Relaxed structures from a DFT study of these cases:
- tricarbonyl(trimethylenemethane)ruthenium adsorbed on a full inhibitor layer of aniline (bound by aniline → C6H6N* + H*; 1.4 per nm²) on dried amorphous SiO2, with strained, exposed Si and 1.4 free OH per nm²
- the reaction O-H* + Ru(tmm)(CO)3 → O-Ru(CO)3(tmm·H)* (Ru(tmm)(CO)3 = tricarbonyl(trimethylenemethane)ruthenium) at a full inhibitor layer of aniline (bound by aniline → C6H6N* + H*; 1.4 per nm²) on dried amorphous SiO2, with strained, exposed Si and 1.4 free OH per nm²
- the reaction Ru(tmm)(CO)3 → Ru(tmm)(CO)2* + CO (Ru(tmm)(CO)3 = tricarbonyl(trimethylenemethane)ruthenium) at a full inhibitor layer of aniline (bound by aniline → C6H6N* + H*; 1.4 per nm²) on dried amorphous SiO2, with strained, exposed Si and 1.4 free OH per nm²
- the reaction [C6H6N]* + Ru(tmm)(CO)3 → [C6H6N]Ru(tmm)(CO)2* + CO (Ru(tmm)(CO)3 = tricarbonyl(trimethylenemethane)ruthenium) at a full inhibitor layer of aniline (bound by aniline → C6H6N* + H*; 1.4 per nm²) on dried amorphous SiO2, with strained, exposed Si and 1.4 free OH per nm²
- tricarbonyl(trimethylenemethane)ruthenium adsorbed on a full inhibitor layer of aniline (bound by aniline → C6H6N* + H*; 1.4 per nm²), less one molecule per cell, on dried amorphous SiO2, with strained, exposed Si and 1.4 free OH per nm²
- the reaction O-H* + Ru(tmm)(CO)3 → O-Ru(CO)3(tmm·H)* (Ru(tmm)(CO)3 = tricarbonyl(trimethylenemethane)ruthenium) at a full inhibitor layer of aniline (bound by aniline → C6H6N* + H*; 1.4 per nm²), less one molecule per cell, on dried amorphous SiO2, with strained, exposed Si and 1.4 free OH per nm²
- the reaction Ru(tmm)(CO)3 → Ru(tmm)(CO)2* + CO (Ru(tmm)(CO)3 = tricarbonyl(trimethylenemethane)ruthenium) at a full inhibitor layer of aniline (bound by aniline → C6H6N* + H*; 1.4 per nm²), less one molecule per cell, on dried amorphous SiO2, with strained, exposed Si and 1.4 free OH per nm²
- the reaction [C6H6N]* + Ru(tmm)(CO)3 → [C6H6N]Ru(tmm)(CO)2* + CO (Ru(tmm)(CO)3 = tricarbonyl(trimethylenemethane)ruthenium) at a full inhibitor layer of aniline (bound by aniline → C6H6N* + H*; 1.4 per nm²), less one molecule per cell, on dried amorphous SiO2, with strained, exposed Si and 1.4 free OH per nm²

They can include metastable forms and reference structures, such as a clean host or a free molecule. Learned potentials proposed many of the starting structures, and made any amorphous part.

A slab (C13H21NO61RuSi29), relaxed in r2SCAN+rVV10 with the first 34 atoms held:
126
Lattice="12.0481 0 0 -0.1842 12.0409 0 0 0 27.5" pbc="T T F"
H 6.495 8.504 6
H 1.397 2.37 6.221
H 5.891 4.253 6.189
H 11.44 11.547 6.235
O 0.269 11.591 6.618
O 0.771 2.226 6.933
O 8.161 3.645 7.092
H 10.633 4.226 7.212
Si 6.606 3.958 7.436
Si 6.571 8.685 7.449
Si 0.771 0.764 7.654
O 7.192 10.182 7.743
H 2.94 4.14 7.884
Si 9.444 3.98 8.027
O 5.941 2.668 8.148
O 7.549 7.546 8.092
O 5.076 8.57 8.086
O 2.237 0.405 8.21
O 6.488 5.182 8.481
O 9.145 0.083 8.704
O 11.695 0.874 8.784
O 9.067 5.368 8.81
O 3.884 10.753 8.875
O 9.703 2.679 8.951
Si 7.654 6.183 8.968
Si 7.948 10.878 9
Si 3.326 0.06 9.347
Si 10.2 1.178 9.301
Si 4.285 9.267 9.312
O 8.806 9.659 9.647
O 2.968 8.441 9.835
O 6.863 11.426 10.101
O 5.329 9.28 10.562
O 2.308 11.819 10.685
Si 3.003 4.262 9.353
O 3.068 5.863 9.443
O 4.483 1.139 9.639
Si 5.367 2.481 9.66
O 4.378 3.697 10.015
O 1.78 3.59 10.209
Si 2.872 7.001 10.543
O 7.359 6.357 10.567
O 6.562 2.466 10.78
O 10.322 1.043 10.888
O 1.411 6.72 11.192
Si 9.227 9.491 11.207
O 4.153 7.015 11.555
O 9.07 7.947 11.585
O 10.669 10.076 11.588
O 9.049 3.156 11.684
Si 7.071 11.481 11.693
O 11.762 3.095 11.815
Si 1.334 3.271 11.753
Si 4.997 8.371 11.903
Si 10.399 2.247 11.98
Si 7.619 2.469 12.004
Si 7.737 7.102 11.955
O 8.113 10.321 12.042
Si 2.034 0.247 12.18
O 8.004 0.835 12.263
O 2.055 1.893 12.259
O 6.457 7.982 12.458
O 0.324 11.842 12.497
O 5.74 11.486 12.588
O 1.723 4.584 12.661
Si 1.192 6.145 12.698
O 4.068 9.226 12.886
Si 11.331 10.679 12.954
O 11.741 6.123 13.328
O 8.118 6.267 13.297
O 2.837 11.577 13.266
O 10.226 1.545 13.399
O 7.073 2.993 13.421
O 1.926 7.321 13.559
O 0.152 9.476 13.59
O 10.122 11.229 13.927
Si 9.15 0.382 14.016
Si 3.516 10.27 13.983
Si 6.012 11.646 14.227
H 6.267 5.124 14.343
H 3.928 4.378 14.4
Si 1.19 8.522 14.398
O 8.942 8.611 14.4
H 8.349 9.374 14.352
O 7.62 11.317 14.37
Si 8.561 7.063 14.666
O 5.954 1.102 14.768
Si 7.114 2.241 14.902
C 5.548 5.662 14.941
Si 11.506 6.337 14.948
O 2.396 9.504 14.891
O 4.83 10.722 14.855
C 4.227 5.239 14.987
O 8.547 1.486 15.097
O 9.919 6.381 15.196
O 0.243 7.692 15.44
C 0.712 0.996 15.482
O 0.52 2.106 15.509
H 11.873 4.222 15.669
C 5.955 6.723 15.74
O 0.108 5.129 15.8
C 3.308 5.878 15.806
H 2.297 5.508 15.889
N 7.351 7.006 15.939
O 6.754 3.209 16.102
H 7.427 7.898 16.422
C 3.697 7.006 16.519
C 5.013 7.441 16.475
H 7.378 3.793 16.568
H 9.763 4.361 16.731
H 2.981 7.535 17.137
H 5.325 8.29 17.074
H 10.59 6.635 17.554
C 9.232 4.263 17.67
H 8.899 3.262 17.924
Ru 7.83 5.982 18.143
C 6.16 5.102 18.297
C 10.026 6.445 18.454
O 5.184 4.556 18.552
C 9.602 5.123 18.756
C 7.227 7.506 19.056
H 10.203 7.125 19.278
O 6.901 8.401 19.702
C 8.696 5.042 19.874
H 8.258 4.081 20.118
H 8.848 5.709 20.713

A slab (C12H21NO60RuSi29), relaxed in r2SCAN+rVV10 with the first 34 atoms held:
124
Lattice="12.0481 0 0 -0.1842 12.0409 0 0 0 27.5" pbc="T T F"
H 6.495 8.504 6
H 1.397 2.37 6.221
H 5.891 4.253 6.189
H 11.44 11.547 6.235
O 0.269 11.591 6.618
O 0.771 2.226 6.933
O 8.161 3.645 7.092
H 10.633 4.226 7.212
Si 6.606 3.958 7.436
Si 6.571 8.685 7.449
Si 0.771 0.764 7.654
O 7.192 10.182 7.743
H 2.94 4.14 7.884
Si 9.444 3.98 8.027
O 5.941 2.668 8.148
O 7.549 7.546 8.092
O 5.076 8.57 8.086
O 2.237 0.405 8.21
O 6.488 5.182 8.481
O 9.145 0.083 8.704
O 11.695 0.874 8.784
O 9.067 5.368 8.81
O 3.884 10.753 8.875
O 9.703 2.679 8.951
Si 7.654 6.183 8.968
Si 7.948 10.878 9
Si 3.326 0.06 9.347
Si 10.2 1.178 9.301
Si 4.285 9.267 9.312
O 8.806 9.659 9.647
O 2.968 8.441 9.835
O 6.863 11.426 10.101
O 5.329 9.28 10.562
O 2.308 11.819 10.685
Si 2.999 4.262 9.352
O 3.063 5.863 9.442
O 4.484 1.139 9.639
Si 5.365 2.483 9.66
O 4.373 3.698 10.014
O 1.774 3.588 10.205
Si 2.871 7.001 10.543
O 7.361 6.359 10.567
O 6.559 2.478 10.781
O 10.322 1.042 10.888
O 1.409 6.724 11.193
Si 9.23 9.494 11.207
O 4.154 7.014 11.552
O 9.071 7.95 11.587
O 10.672 10.077 11.591
O 9.05 3.156 11.687
Si 7.074 11.484 11.691
O 11.761 3.092 11.816
Si 1.332 3.269 11.75
Si 4.998 8.37 11.901
Si 10.398 2.244 11.982
Si 7.617 2.471 12.004
Si 7.739 7.104 11.954
O 8.12 10.327 12.042
Si 2.038 0.248 12.183
O 7.995 0.84 12.255
O 2.058 1.892 12.254
O 6.459 7.983 12.458
O 0.332 11.837 12.511
O 5.745 11.475 12.59
O 1.725 4.584 12.654
Si 1.196 6.143 12.697
O 4.067 9.221 12.885
Si 11.335 10.675 12.958
O 11.748 6.123 13.335
O 8.12 6.269 13.297
O 2.843 11.577 13.267
O 10.224 1.54 13.4
O 7.077 2.993 13.425
O 1.934 7.318 13.557
O 0.151 9.468 13.595
O 10.132 11.224 13.941
Si 9.162 0.378 14.034
Si 3.522 10.269 13.982
Si 6.018 11.639 14.227
H 6.275 5.114 14.34
H 8.356 9.375 14.349
H 3.941 4.354 14.392
Si 1.196 8.516 14.396
O 8.946 8.61 14.409
O 7.629 11.316 14.373
Si 8.559 7.063 14.667
O 5.959 1.096 14.765
Si 7.115 2.236 14.902
C 5.551 5.65 14.934
O 2.398 9.505 14.889
O 4.837 10.714 14.856
C 4.232 5.219 14.977
Si 11.506 6.333 14.953
O 8.55 1.485 15.107
O 9.918 6.377 15.198
O 0.256 7.681 15.442
C 5.949 6.715 15.731
O 0.095 5.114 15.805
C 3.307 5.855 15.791
H 11.674 4.281 15.881
H 2.299 5.476 15.873
N 7.344 7.006 15.936
O 6.743 3.199 16.105
H 7.413 7.904 16.411
C 3.687 6.988 16.5
C 5 7.43 16.461
H 7.357 3.797 16.566
H 9.714 4.384 16.708
H 2.966 7.514 17.115
H 5.306 8.283 17.059
H 10.566 6.651 17.542
C 9.209 4.274 17.66
H 8.884 3.27 17.91
Ru 7.814 5.989 18.144
C 6.144 5.109 18.301
C 10.009 6.455 18.445
O 5.168 4.564 18.558
C 9.59 5.132 18.745
C 7.205 7.511 19.056
H 10.191 7.133 19.27
O 6.872 8.405 19.701
C 8.691 5.045 19.869
H 8.256 4.083 20.113
H 8.848 5.71 20.709
